Relaxed crystal structures

SiTeS (P21/c), relaxed in PBEsol:
{"group": "P2_1/c", "cell": {"a": 7.44, "b": 7.668, "c": 6.646, "beta": 113.64}, "sites": [["Si", "4e", 0.1304, 0.1248, 0.1347], ["Te", "4e", 0.2856, 0.1123, 0.5483], ["S", "4e", 0.1853, 0.6226, 0.5174]]}

Cu3Te2S (Cmcm), relaxed in HSE06:
{"group": "Cmcm", "cell": {"a": 4.008, "b": 7.243, "c": 18.087}, "sites": [["Cu", "4c", 0, 0.0876, 0.25], ["Cu", "8f", 0, 0.1543, 0.6288], ["Te", "8f", 0, 0.4848, 0.5745], ["S", "4c", 0, 0.7618, 0.25]]}

ZnS (P63mc), relaxed in HSE06:
{"group": "P6_3mc", "cell": {"a": 3.836, "c": 12.537}, "sites": [["Zn", "2a", 0, 0, 0], ["Zn", "2b", "1/3", "2/3", 0.25], ["S", "2a", 0, 0, 0.1872], ["S", "2b", "1/3", "2/3", 0.4375]]}
